Relaxed structures: GaAs/In0.5Al0.5As0.5625P0.4375 on GaAs(001)

Each layer is strained to the substrate's lattice, and an alloy is one quasirandom cell.

Bulk In0.5Al0.5As0.5625P0.4375, strained in its (001) plane (8 Al, 9 As, 8 In and 7 P atoms), relaxed in r2SCAN+rVV10:
32
Lattice="7.9917 0 0 0 7.9917 0 0 0 11.8195" pbc="T T T"
In 0.037 7.914 0.633
In 3.924 4.036 0.749
In 0.078 4.081 0.699
Al 3.958 7.952 0.687
As 5.904 7.974 2.119
As 6.015 4.009 2.245
As 2.092 7.865 2.24
P 1.983 4.119 2.36
In 1.992 2.007 3.744
In 6.004 1.96 3.789
Al 2.021 5.98 3.793
In 5.96 6.028 3.834
P 0.115 6.085 5.189
P 0.015 1.909 5.304
P 3.87 5.976 5.294
As 3.985 2.019 5.415
Al 0.045 7.959 6.618
In 0.034 4.031 6.701
Al 3.964 4.083 6.745
Al 3.954 7.912 6.666
As 6.009 7.862 7.991
P 5.898 4.118 8.096
As 1.986 7.978 8.113
P 2.098 4.014 8.206
Al 2.032 2.019 9.499
In 5.95 2.008 9.498
Al 1.983 5.977 9.542
Al 6.012 5.973 9.539
P 0.005 5.968 10.836
As 0.107 2.026 10.949
As 3.993 6.079 10.95
As 3.876 1.914 11.071

A superlattice of the two layers (10 Al, 37 As, 24 Ga, 14 In and 11 P atoms), relaxed in r2SCAN:
96
Lattice="7.9917 0 0 0 7.9917 0 0 0 34.6835" pbc="T T T"
Ga 0.017 4.008 0.711
Ga 0.03 7.973 0.735
Ga 3.981 4.053 0.765
Ga 3.968 7.931 0.773
As 6.008 4.021 2.128
As 6.003 7.964 2.129
As 1.986 4.003 2.165
As 1.989 7.981 2.187
Ga 5.994 1.996 3.515
Ga 1.997 2.001 3.563
Ga 1.987 5.988 3.581
Ga 6.006 5.993 3.566
As 4.007 1.999 4.949
As 7.98 1.998 4.95
As 4 5.992 4.964
As 7.988 5.992 4.982
Ga 3.999 0.002 6.364
Ga 7.989 0.006 6.367
Ga 4 3.993 6.364
Ga 7.988 3.989 6.368
As 1.996 0.003 7.771
As 5.995 0.002 7.775
As 1.998 3.993 7.769
As 5.994 3.994 7.773
Ga 1.995 1.999 9.179
Ga 5.997 2 9.177
Ga 1.995 5.992 9.178
Ga 5.997 5.992 9.177
As 3.998 1.998 10.571
As 7.989 2.007 10.589
As 3.999 5.995 10.576
As 7.988 5.987 10.593
Ga 4.002 0.005 11.975
Ga 7.985 0.004 11.984
Ga 3.999 3.992 11.973
Ga 7.988 3.994 12.017
As 2.003 0.007 13.365
As 5.988 0.012 13.399
As 2.021 3.993 13.393
As 5.971 3.987 13.412
Ga 2.016 1.987 14.789
Ga 5.974 1.996 14.842
Ga 2.021 6.009 14.771
Ga 5.97 5.999 14.796
As 0.012 5.991 16.123
As 0.026 2.014 16.177
As 3.983 6.074 16.22
As 3.966 1.925 16.258
Al 3.97 7.978 17.733
In 0.073 4.031 17.796
In 3.936 4.017 17.804
In 0.029 7.973 17.764
As 5.882 7.984 19.206
As 6.005 3.999 19.327
As 2.116 7.887 19.304
P 1.999 4.102 19.42
In 2.007 2.008 20.821
Al 2.026 5.979 20.835
In 5.988 1.96 20.874
In 5.958 6.026 20.898
P 0.121 6.086 22.232
P 3.865 5.976 22.345
P 0.017 1.91 22.358
As 3.982 2.022 22.497
In 0.035 4.033 23.744
Al 3.953 7.907 23.718
Al 0.048 7.958 23.662
Al 3.963 4.091 23.797
As 6.011 7.86 25.027
P 5.899 4.119 25.137
P 2.098 4.016 25.246
As 1.985 7.975 25.151
Al 2.033 2.017 26.525
In 5.942 2.004 26.53
Al 1.984 5.977 26.571
Al 6.01 5.973 26.569
P 0.006 5.968 27.847
As 0.106 2.029 27.963
As 3.992 6.086 27.973
As 3.868 1.909 28.102
In 0.079 4.085 29.523
In 0.042 7.913 29.45
Al 3.952 7.948 29.538
In 3.921 4.041 29.579
As 5.92 7.965 30.938
As 6.017 4.01 31.058
As 2.07 7.848 31.078
P 1.978 4.132 31.184
In 1.961 2.009 32.535
In 6.035 1.957 32.586
Al 2.001 5.971 32.644
In 5.982 6.021 32.648
P 0.018 1.98 34.138
As 3.983 1.993 34.143
P 0.096 6.006 34.065
P 3.893 5.994 34.084
